Relaxed structures: I-42d AgInS2(101) on R-3m TlBiS2(0001)

3 cells of AgInS2(101) on 8 of TlBiS2(0001), with [11-1] along [1-100]; the film is strained by +3.6% and +0.7% in the plane and −2.7% along its normal. The learned potential PET-MAD placed the film on the substrate, for up to three pairs of terminations. DFT then relaxed up to 6 Å on each side of the interface, with the rest of the substrate held and the rest of the film rigid, and the same atoms of each slab alone.

The interface (30 Ag, 24 Bi, 30 In, 108 S and 24 Tl atoms), relaxed in r2SCAN+rVV10:
216
Lattice="-6.1508 -3.5511 0 8.201 -14.2046 0 0 0 61.44" pbc="T T F"
Tl 4.046 -14.237 6.968
Tl 1.996 -10.686 6.968
Tl -0.054 -7.135 6.968
Tl -2.105 -3.583 6.968
S 6.081 -15.426 8.81
S 4.03 -11.875 8.81
S 1.98 -8.324 8.81
S -0.07 -4.772 8.81
S 2.103 -15.351 8.864
S 0.053 -11.8 8.864
S -1.997 -8.249 8.864
S -4.048 -4.698 8.864
Bi 4.082 -16.577 10.397
Bi 2.032 -13.026 10.397
Bi 6.137 -13.023 10.405
Bi -0.019 -9.475 10.397
Bi 4.087 -9.471 10.405
Bi -2.069 -5.924 10.397
Bi 2.037 -5.92 10.405
Bi -0.014 -2.369 10.405
S 4.166 -14.161 11.989
S 8.135 -14.239 11.951
S 6.085 -10.688 11.951
S 2.115 -10.61 11.989
S 0.065 -7.059 11.989
S 4.034 -7.137 11.951
S 1.984 -3.586 11.951
S -1.985 -3.508 11.989
Tl 2.05 -15.388 14.085
Tl 0 -11.837 14.085
Tl 4.101 -11.837 14.085
Tl -2.05 -8.286 14.085
Tl 2.05 -8.286 14.085
Tl -4.101 -4.735 14.085
Tl 0 -4.735 14.085
Tl -2.05 -1.184 14.085
S 2.05 -13.021 16.191
S 6.151 -13.021 16.191
S 0 -9.47 16.191
S 4.101 -9.47 16.191
S -2.05 -5.919 16.191
S 2.05 -5.919 16.191
S -4.101 -2.367 16.191
S 0 -2.367 16.191
Bi 4.101 -14.205 17.761
Bi 2.05 -10.653 17.761
Bi 6.151 -10.653 17.761
Bi 0 -7.102 17.761
Bi 4.1 -7.102 17.761
Bi -2.05 -3.551 17.761
Bi 2.05 -3.551 17.761
Bi 0 0 17.761
S 2.05 -15.388 19.33
S 0 -11.837 19.33
S 4.101 -11.837 19.33
S -2.05 -8.286 19.33
S 2.05 -8.286 19.33
S -4.101 -4.735 19.33
S 0 -4.735 19.33
S -2.05 -1.184 19.33
Tl 2.05 -13.021 21.436
Tl 6.151 -13.021 21.436
Tl 0 -9.47 21.436
Tl 4.101 -9.47 21.436
Tl -2.05 -5.919 21.436
Tl 2.05 -5.919 21.436
Tl -4.101 -2.367 21.436
Tl 0 -2.367 21.436
S 0.058 -14.213 23.512
S 4.09 -14.214 23.51
S 2.044 -10.656 23.457
S -2.086 -10.588 23.521
S -4.077 -7.065 23.631
S -0.095 -7.12 23.568
S -2.086 -3.571 23.572
S -6.079 -3.524 23.585
Bi -0.009 -11.799 25.049
Bi 4.117 -11.77 25.031
Bi 2.088 -15.348 25.085
Bi -2.092 -8.27 25.114
Bi 2.058 -8.252 25.132
Bi -4.103 -4.681 25.145
Bi 6.17 -15.367 25.166
Bi -0.004 -4.744 25.198
S 6.158 -12.986 26.611
S 2.011 -12.925 26.61
S 4.107 -9.454 26.586
S 0.065 -9.545 26.698
S 1.95 -6.023 26.727
S -2.036 -5.944 26.728
S -0.039 -2.361 26.69
S 4.153 -16.443 26.779
Tl 4.14 -13.586 28.426
Tl -2.023 -3.483 28.423
Tl 2.131 -10.589 28.465
Tl -0.12 -7.252 28.522
S -0.169 -12.205 30.13
S 1.548 -4.838 30.3
S 4.85 -15.767 30.53
Ag 3.647 -8.769 30.523
Ag -0.841 -4.963 30.633
Ag 2.507 -15.834 30.789
Ag -0.545 -10.116 31.367
Ag 4.287 -13.581 31.581
Ag 0.966 -2.871 31.625
S 6.534 -12.256 31.84
S 1.653 -8.651 31.849
S -2.876 -5.177 31.941
In 0.345 -13.297 32.25
In 1.824 -6.155 32.323
In -2.875 -2.754 32.588
S 2.607 -12.486 32.991
S -2.015 -9.062 33.072
S -0.617 -1.842 33.159
In 2.704 -10.069 33.633
In 7.563 -13.611 33.692
In -1.971 -6.657 33.725
S 5.033 -9.505 34.256
S 0.322 -5.927 34.307
S 3.691 -16.489 34.395
Ag 3.635 -13.951 34.796
Ag -1.117 -10.604 34.905
Ag 0.254 -3.487 34.91
S 6.013 -13.401 35.602
S 1.229 -9.85 35.602
S -3.555 -6.299 35.602
Ag 5.975 -10.934 36.225
Ag 1.191 -7.382 36.225
Ag -3.592 -3.831 36.225
S 2.131 -13.604 36.896
S 3.498 -6.502 36.896
S -1.286 -2.951 36.896
In 6.858 -14.742 37.513
In 2.074 -11.191 37.513
In -2.71 -7.64 37.513
S 4.333 -10.361 38.125
S -0.451 -6.81 38.125
S -5.235 -3.259 38.125
In 2.969 -15.049 38.729
In 4.336 -7.946 38.729
In -0.448 -4.395 38.729
S 5.266 -14.337 39.366
S 0.482 -10.786 39.366
S 1.848 -3.684 39.366
Ag 5.292 -11.864 39.971
Ag 0.508 -8.312 39.971
Ag -4.276 -4.761 39.971
S 1.479 -14.661 40.67
S 2.845 -7.559 40.67
S -1.938 -4.008 40.67
Ag 1.441 -12.194 41.293
Ag 2.808 -5.091 41.293
Ag -1.976 -1.54 41.293
S 3.748 -11.313 41.965
S -1.036 -7.762 41.965
S 0.331 -0.66 41.965
In 2.324 -16.002 42.581
In 3.691 -8.9 42.581
In -1.093 -5.349 42.581
S 4.583 -15.172 43.193
S -0.201 -11.621 43.193
S 1.166 -4.519 43.193
In 4.586 -12.758 43.797
In -0.198 -9.206 43.797
In 1.169 -2.104 43.797
S 6.882 -12.046 44.434
S 2.098 -8.495 44.434
S -2.686 -4.944 44.434
Ag 0.757 -13.124 45.039
Ag 2.124 -6.021 45.039
Ag -2.66 -2.47 45.039
S 3.095 -12.37 45.739
S -1.689 -8.819 45.739
S -0.322 -1.717 45.739
Ag 1.691 -17.005 46.361
Ag 3.058 -9.903 46.361
Ag -1.726 -6.352 46.361
S 3.997 -16.125 47.033
S -0.786 -12.573 47.033
S 0.58 -5.471 47.033
In 3.941 -13.711 47.649
In -0.843 -10.16 47.649
In 0.524 -3.058 47.649
S 6.2 -12.881 48.261
S 1.416 -9.33 48.261
S -3.368 -5.779 48.261
In 0.052 -14.018 48.866
In 1.418 -6.915 48.866
In -3.366 -3.364 48.866
S 2.348 -13.306 49.502
S -2.436 -9.755 49.502
S -1.069 -2.653 49.502
Ag 7.113 -14.387 50.171
Ag 2.329 -10.835 50.171
Ag -2.455 -7.284 50.171
S 4.704 -10.15 50.8
S -0.08 -6.599 50.8
S -4.864 -3.048 50.8
Ag 3.009 -14.838 51.481
Ag 4.376 -7.736 51.481
Ag -0.408 -4.185 51.481
S 5.379 -13.882 52.008
S 0.595 -10.331 52.008
S -4.189 -6.78 52.008
In 5.507 -11.462 52.787
In 0.723 -7.911 52.787
In -4.061 -4.36 52.787
In 1.951 -11.921 53.258
In -2.833 -8.37 53.258
In -1.466 -1.268 53.258
S 1.593 -14.306 53.523
S 2.96 -7.203 53.523
S -1.824 -3.652 53.523
S 3.809 -11.067 54.48
S -0.975 -7.516 54.48
S -5.759 -3.965 54.48

The strained slab of I-42d AgInS2(101) alone (30 Ag, 30 In and 60 S atoms), relaxed in r2SCAN+rVV10:
120
Lattice="-6.1508 -3.5511 0 8.201 -14.2046 0 0 0 38.4" pbc="T T F"
S 4.755 -15.628 7.095
S -0.028 -12.076 7.093
S 1.338 -4.974 7.093
Ag 2.473 -15.737 7.65
Ag 3.84 -8.635 7.648
Ag -0.944 -5.083 7.648
Ag 4.307 -13.605 8.425
Ag -0.476 -10.054 8.423
Ag 0.89 -2.951 8.424
S 6.519 -12.202 8.726
S 1.735 -8.65 8.724
S -3.049 -5.099 8.725
In 0.425 -13.255 9.173
In 1.792 -6.152 9.173
In -2.991 -2.601 9.174
S 2.7 -12.478 9.906
S -2.084 -8.927 9.905
S -0.717 -1.824 9.906
In 7.546 -13.611 10.527
In 2.762 -10.06 10.527
In -2.022 -6.509 10.527
S 3.701 -16.511 11.148
S 5.067 -9.409 11.148
S 0.284 -5.858 11.147
Ag 3.646 -14.031 11.696
Ag -1.138 -10.48 11.696
Ag 0.229 -3.378 11.696
S 6.005 -13.34 12.438
S 1.221 -9.789 12.438
S -3.563 -6.237 12.438
Ag 5.967 -10.872 13.061
Ag 1.183 -7.321 13.061
Ag -3.6 -3.77 13.061
S 2.123 -13.543 13.732
S 3.49 -6.44 13.732
S -1.294 -2.889 13.732
In 6.85 -14.681 14.349
In 2.066 -11.13 14.349
In -2.718 -7.578 14.349
S 4.325 -10.299 14.96
S -0.459 -6.748 14.96
S -5.243 -3.197 14.96
In 2.961 -14.987 15.565
In 4.328 -7.885 15.565
In -0.456 -4.334 15.565
S 5.258 -14.276 16.202
S 0.474 -10.725 16.202
S 1.84 -3.622 16.202
Ag 5.284 -11.802 16.806
Ag 0.5 -8.251 16.806
Ag -4.284 -4.7 16.806
S 1.471 -14.6 17.506
S 2.837 -7.497 17.506
S -1.946 -3.946 17.506
Ag 1.433 -12.132 18.129
Ag 2.8 -5.03 18.129
Ag -1.984 -1.479 18.129
S 3.74 -11.252 18.8
S -1.044 -7.7 18.8
S 0.323 -0.598 18.8
In 2.316 -15.941 19.417
In 3.683 -8.838 19.417
In -1.101 -5.287 19.417
S 4.575 -15.111 20.029
S -0.209 -11.56 20.029
S 1.158 -4.457 20.029
In 4.578 -12.696 20.633
In -0.206 -9.145 20.633
In 1.161 -2.043 20.633
S 6.874 -11.985 21.27
S 2.09 -8.434 21.27
S -2.694 -4.882 21.27
Ag 0.75 -13.062 21.875
Ag 2.116 -5.96 21.875
Ag -2.668 -2.409 21.875
S 3.087 -12.309 22.575
S -1.697 -8.758 22.575
S -0.33 -1.655 22.575
Ag 1.683 -16.944 23.197
Ag 3.05 -9.841 23.197
Ag -1.734 -6.29 23.197
S 3.989 -16.063 23.869
S -0.795 -12.512 23.869
S 0.572 -5.41 23.869
In 3.933 -13.65 24.485
In -0.851 -10.099 24.485
In 0.515 -2.996 24.485
S 6.192 -12.82 25.097
S 1.408 -9.269 25.097
S -3.376 -5.717 25.097
In 0.043 -13.956 25.701
In 1.41 -6.854 25.701
In -3.374 -3.303 25.701
S 2.34 -13.245 26.338
S -2.444 -9.694 26.338
S -1.077 -2.591 26.338
Ag 7.105 -14.325 27.007
Ag 2.321 -10.774 27.007
Ag -2.463 -7.223 27.007
S 4.696 -10.088 27.636
S -0.088 -6.537 27.636
S -4.872 -2.986 27.636
Ag 3.001 -14.777 28.317
Ag 4.368 -7.674 28.317
Ag -0.416 -4.123 28.317
S 5.371 -13.82 28.844
S 0.587 -10.269 28.844
S -4.197 -6.718 28.844
In 5.499 -11.401 29.623
In 0.715 -7.85 29.623
In -4.069 -4.299 29.623
In 1.943 -11.86 30.094
In -2.841 -8.309 30.094
In -1.474 -1.206 30.094
S 1.585 -14.244 30.358
S 2.952 -7.142 30.358
S -1.832 -3.591 30.358
S 3.801 -11.006 31.316
S -0.983 -7.455 31.316
S -5.767 -3.903 31.316

The interface (30 Ag, 24 Bi, 30 In, 108 S and 24 Tl atoms), relaxed in r2SCAN+rVV10:
216
Lattice="-6.1508 -3.5511 0 8.201 -14.2046 0 0 0 61.44" pbc="T T F"
Tl 4.046 -14.237 6.769
Tl 1.996 -10.686 6.769
Tl -0.054 -7.135 6.769
Tl -2.105 -3.583 6.769
S 6.081 -15.426 8.611
S 4.03 -11.875 8.611
S 1.98 -8.324 8.611
S -0.07 -4.772 8.611
S 2.103 -15.351 8.665
S 0.053 -11.8 8.665
S -1.997 -8.249 8.665
S -4.048 -4.698 8.665
Bi 4.082 -16.577 10.197
Bi 2.032 -13.026 10.197
Bi 6.137 -13.023 10.206
Bi -0.019 -9.475 10.197
Bi 4.087 -9.471 10.206
Bi -2.069 -5.924 10.197
Bi 2.037 -5.92 10.206
Bi -0.014 -2.369 10.206
S 4.166 -14.161 11.789
S 8.135 -14.239 11.752
S 6.085 -10.688 11.752
S 2.115 -10.61 11.789
S 0.065 -7.059 11.789
S 4.034 -7.137 11.752
S 1.984 -3.586 11.752
S -1.985 -3.508 11.789
Tl 2.05 -15.388 13.886
Tl 0 -11.837 13.886
Tl 4.101 -11.837 13.886
Tl -2.05 -8.286 13.886
Tl 2.05 -8.286 13.886
Tl -4.101 -4.735 13.886
Tl 0 -4.735 13.886
Tl -2.05 -1.184 13.886
S 2.05 -13.021 15.992
S 6.151 -13.021 15.992
S 0 -9.47 15.992
S 4.101 -9.47 15.992
S -2.05 -5.919 15.992
S 2.05 -5.919 15.992
S -4.101 -2.367 15.992
S 0 -2.367 15.992
Bi 4.101 -14.205 17.561
Bi 2.05 -10.653 17.561
Bi 6.151 -10.653 17.561
Bi 0 -7.102 17.561
Bi 4.1 -7.102 17.561
Bi -2.05 -3.551 17.561
Bi 2.05 -3.551 17.561
Bi 0 0 17.561
S 2.05 -15.388 19.131
S 0 -11.837 19.131
S 4.101 -11.837 19.131
S -2.05 -8.286 19.131
S 2.05 -8.286 19.131
S -4.101 -4.735 19.131
S 0 -4.735 19.131
S -2.05 -1.184 19.131
Tl 2.05 -13.021 21.237
Tl 6.151 -13.021 21.237
Tl 0 -9.47 21.237
Tl 4.101 -9.47 21.237
Tl -2.05 -5.919 21.237
Tl 2.05 -5.919 21.237
Tl -4.101 -2.367 21.237
Tl 0 -2.367 21.237
S 2.013 -10.687 23.311
S -2.013 -10.645 23.311
S -0.051 -7.097 23.283
S 0.073 -14.203 23.387
S 4.046 -14.232 23.403
S -4.12 -7.036 23.371
S -2.145 -3.556 23.392
S 2.071 -17.683 23.473
Bi 2.063 -8.197 24.844
Bi 0.058 -11.792 24.852
Bi -2.092 -8.237 24.856
Bi 2.027 -15.398 24.954
Bi 6.115 -15.388 25.038
Bi 4.128 -11.828 24.978
Bi -4.126 -4.716 24.979
Bi -0.017 -4.706 24.965
S -0.002 -9.43 26.412
S 4.038 -9.435 26.437
S 2.023 -5.935 26.415
S 6.087 -13.014 26.523
S -2.006 -5.999 26.511
S -0.081 -2.442 26.534
S 4.107 -16.559 26.586
S 2.082 -12.785 26.623
Tl 2.037 -10.311 28.015
Tl 0.091 -7.127 28.336
Tl -2.128 -3.658 28.339
Tl 4.101 -14.145 28.414
S -2.688 -8.773 30.255
S 2.027 -12.589 30.448
S -1.23 -1.55 30.427
In 2.16 -10.203 30.922
S 4.378 -9.153 31.216
S 3.218 -16.173 31.341
S -0.424 -5.521 31.338
In -2.509 -6.768 31.527
In 7.227 -13.702 31.636
In -1.857 -10.361 31.947
In -0.49 -3.171 32.099
In 3.085 -13.843 32.201
S 0.446 -9.546 32.609
S 5.309 -12.861 32.865
S -4.357 -5.942 32.866
Ag 0.472 -7.053 33.198
Ag 5.252 -10.229 33.289
Ag -4.304 -3.405 33.297
S 2.85 -6.47 33.986
S 1.504 -13.502 34.087
S -1.95 -2.836 34.08
Ag 6.1 -14.565 34.612
Ag 1.29 -10.98 34.55
Ag -3.422 -7.586 34.654
S 2.317 -17.334 35.317
S 3.659 -10.229 35.314
S -1.078 -6.68 35.286
In 2.238 -14.933 35.939
In 3.605 -7.83 35.939
In -1.179 -4.279 35.939
S 4.497 -14.103 36.551
S -0.287 -10.552 36.551
S 1.08 -3.449 36.551
In 4.5 -11.688 37.155
In -0.284 -8.137 37.155
In -5.068 -4.586 37.155
S 0.645 -14.528 37.792
S 2.012 -7.426 37.792
S -2.772 -3.874 37.792
Ag 5.456 -15.605 38.397
Ag 0.672 -12.054 38.397
Ag 2.038 -4.952 38.397
S 3.009 -11.301 39.096
S -1.775 -7.75 39.096
S -0.408 -0.647 39.096
Ag 1.605 -15.935 39.719
Ag 2.972 -8.833 39.719
Ag -1.812 -5.282 39.719
S 3.912 -15.055 40.391
S -0.872 -11.504 40.391
S 0.494 -4.401 40.391
In 3.855 -12.642 41.007
In -0.929 -9.091 41.007
In 0.438 -1.988 41.007
S 6.114 -11.812 41.619
S 1.33 -8.261 41.619
S -3.454 -4.709 41.619
In -0.034 -12.948 42.223
In 1.333 -5.846 42.223
In -3.451 -2.295 42.223
S 2.262 -12.237 42.86
S -2.522 -8.686 42.86
S -1.155 -1.583 42.86
Ag 7.072 -13.314 43.465
Ag 2.288 -9.763 43.465
Ag -2.496 -6.212 43.465
S 3.259 -16.112 44.165
S 4.626 -9.01 44.165
S -0.158 -5.459 44.165
Ag 3.222 -13.644 44.788
Ag -1.562 -10.093 44.788
Ag -0.195 -2.991 44.788
S 5.528 -12.764 45.459
S 0.744 -9.213 45.459
S -4.04 -5.662 45.459
In 5.471 -10.351 46.075
In 0.687 -6.8 46.075
In -4.096 -3.248 46.075
S 1.58 -13.072 46.687
S 2.947 -5.97 46.687
S -1.837 -2.418 46.687
In 6.366 -14.208 47.291
In 1.582 -10.657 47.291
In -3.202 -7.106 47.291
S 2.512 -17.048 47.928
S 3.879 -9.946 47.928
S -0.905 -6.395 47.928
Ag 2.538 -14.574 48.533
Ag 3.905 -7.472 48.533
Ag -0.879 -3.921 48.533
S 4.876 -13.821 49.233
S 0.092 -10.27 49.233
S 1.459 -3.167 49.233
Ag 4.838 -11.353 49.856
Ag 0.055 -7.802 49.856
Ag -4.729 -4.251 49.856
S 0.995 -14.073 50.528
S 2.362 -6.971 50.528
S -2.422 -3.42 50.528
In 5.652 -15.22 51.125
In 0.868 -11.669 51.125
In 2.235 -4.566 51.125
S 7.899 -14.333 51.706
S 3.115 -10.782 51.706
S -1.669 -7.231 51.706
In 1.714 -15.484 52.48
In 3.08 -8.381 52.48
In -1.704 -4.83 52.48
S 4.056 -14.654 52.965
S -0.728 -11.102 52.965
S 0.639 -4 52.965
Ag 4.595 -12.054 53.191
Ag -0.189 -8.503 53.191
Ag -4.973 -4.952 53.191
Ag -0.096 -13.162 53.973
Ag 1.271 -6.06 53.973
Ag -3.513 -2.509 53.973
S 6.627 -11.823 54.569
S 1.843 -8.272 54.569
S -2.941 -4.721 54.569

The strained slab of I-42d AgInS2(101) alone (30 Ag, 30 In and 60 S atoms), relaxed in r2SCAN+rVV10:
120
Lattice="-6.1508 -3.5511 0 8.201 -14.2046 0 0 0 38.4" pbc="T T F"
S 2.042 -12.281 7.1
S -2.744 -8.731 7.099
S -1.373 -1.627 7.099
S 3.002 -16.146 7.978
S 4.367 -9.044 7.978
S -0.419 -5.492 7.977
In 7.071 -13.798 8.31
In 2.286 -10.248 8.311
In -2.5 -6.696 8.31
In 2.913 -13.813 8.773
In -1.873 -10.263 8.773
In -0.506 -3.159 8.774
S 5.161 -12.961 9.58
S 0.375 -9.41 9.579
S -4.408 -5.863 9.583
Ag 5.146 -10.397 9.961
Ag 0.36 -6.846 9.96
Ag -4.425 -3.301 9.961
S 1.41 -13.5 10.759
S 2.775 -6.399 10.759
S -2.009 -2.847 10.76
Ag 6.099 -14.599 11.349
Ag 1.314 -11.048 11.348
Ag -3.468 -7.5 11.352
S 2.265 -17.264 12.05
S 3.632 -10.163 12.048
S -1.152 -6.611 12.048
In 2.194 -14.862 12.671
In 3.561 -7.759 12.671
In -1.223 -4.208 12.671
S 4.453 -14.032 13.283
S -0.331 -10.48 13.283
S 1.036 -3.378 13.283
In 4.455 -11.617 13.887
In -0.328 -8.066 13.887
In -5.112 -4.515 13.887
S 0.601 -14.457 14.524
S 1.968 -7.355 14.524
S -2.816 -3.803 14.524
Ag 5.411 -15.534 15.129
Ag 0.627 -11.983 15.129
Ag 1.994 -4.881 15.129
S 2.965 -11.23 15.829
S -1.819 -7.679 15.829
S -0.452 -0.576 15.829
Ag 1.561 -15.864 16.452
Ag 2.928 -8.762 16.452
Ag -1.856 -5.211 16.452
S 3.867 -14.984 17.123
S -0.917 -11.433 17.123
S 0.45 -4.33 17.123
In 3.811 -12.571 17.739
In -0.973 -9.02 17.739
In 0.393 -1.917 17.739
S 6.07 -11.741 18.351
S 1.286 -8.19 18.351
S -3.498 -4.638 18.351
In -0.079 -12.877 18.956
In 1.288 -5.775 18.956
In -3.496 -2.224 18.956
S 2.218 -12.166 19.593
S -2.566 -8.615 19.593
S -1.199 -1.512 19.593
Ag 7.028 -13.243 20.197
Ag 2.244 -9.692 20.197
Ag -2.54 -6.141 20.197
S 3.215 -16.041 20.897
S 4.582 -8.939 20.897
S -0.202 -5.388 20.897
Ag 3.178 -13.573 21.52
Ag -1.606 -10.022 21.52
Ag -0.239 -2.92 21.52
S 5.484 -12.693 22.191
S 0.7 -9.142 22.191
S -4.084 -5.591 22.191
In 5.427 -10.28 22.808
In 0.643 -6.729 22.808
In -4.141 -3.177 22.808
S 1.535 -13.001 23.419
S 2.902 -5.899 23.419
S -1.882 -2.347 23.419
In 6.322 -14.137 24.024
In 1.538 -10.586 24.024
In -3.246 -7.035 24.024
S 2.468 -16.977 24.661
S 3.835 -9.875 24.661
S -0.949 -6.324 24.661
Ag 2.494 -14.503 25.265
Ag 3.861 -7.401 25.265
Ag -0.923 -3.85 25.265
S 4.832 -13.75 25.965
S 0.048 -10.199 25.965
S 1.415 -3.096 25.965
Ag 4.794 -11.282 26.588
Ag 0.01 -7.731 26.588
Ag -4.774 -4.18 26.588
S 0.951 -14.002 27.26
S 2.318 -6.9 27.26
S -2.466 -3.349 27.26
In 5.608 -15.149 27.857
In 0.824 -11.598 27.857
In 2.191 -4.495 27.857
S 7.855 -14.262 28.438
S 3.071 -10.711 28.438
S -1.713 -7.16 28.438
In 1.669 -15.413 29.212
In 3.036 -8.31 29.212
In -1.748 -4.759 29.212
S 4.011 -14.583 29.697
S -0.773 -11.031 29.697
S 0.594 -3.929 29.697
Ag 4.551 -11.983 29.923
Ag -0.233 -8.432 29.923
Ag -5.017 -4.881 29.923
Ag -0.14 -13.091 30.705
Ag 1.227 -5.989 30.705
Ag -3.557 -2.438 30.705
S 6.582 -11.752 31.301
S 1.798 -8.201 31.301
S -2.986 -4.65 31.301
